Relaxed crystal structures

BaPtO3 (P63/mmc), relaxed in r2SCAN:
{"group": "P6_3/mmc", "cell": {"a": 5.767, "c": 10.01}, "sites": [["Ba", "2a", 0, 0, 0], ["Ba", "2d", "1/3", "2/3", 0.75], ["Pt", "4f", "1/3", "2/3", 0.1149], ["O", "6g", 0.5, 0, 0], ["O", "6h", 0.1839, 0.3678, 0.25]]}

K4Pt3O8 (R-3m), relaxed in r2SCAN:
{"group": "R-3m", "cell": {"a": 6.426, "c": 17.245}, "sites": [["K", "3b", 0, 0, 0.5], ["K", "9d", 0.5, 0, 0.5], ["Pt", "9e", 0.5, 0, 0], ["O", "6c", 0, 0, 0.2804], ["O", "18h", 0.1807, 0.8193, 0.0592]]}

RaPtO3 (P63mc), relaxed in r2SCAN:
{"group": "P6_3mc", "cell": {"a": 5.837, "c": 5.558}, "sites": [["Ra", "2b", "1/3", "2/3", 0.7], ["Pt", "2a", 0, 0, 0.0623], ["O", "6c", 0.1472, 0.8528, 0.3134]]}

RaPtO3 (P63mc), relaxed in r2SCANh:
{"group": "P6_3mc", "cell": {"a": 5.832, "c": 5.525}, "sites": [["Ra", "2b", "1/3", "2/3", 0.7], ["Pt", "2a", 0, 0, 0.062], ["O", "6c", 0.1467, 0.8533, 0.3131]]}

RaPtO3 (Pnma), relaxed in r2SCAN:
{"group": "Pnma", "cell": {"a": 5.587, "b": 5.863, "c": 9.97}, "sites": [["Ra", "4c", 0.2499, 0.25, 0.0847], ["Pt", "4c", 0.1163, 0.25, 0.7499], ["O", "4c", 0.3676, 0.25, 0.601], ["O", "8d", 0.1327, 0.5309, 0.3246]]}
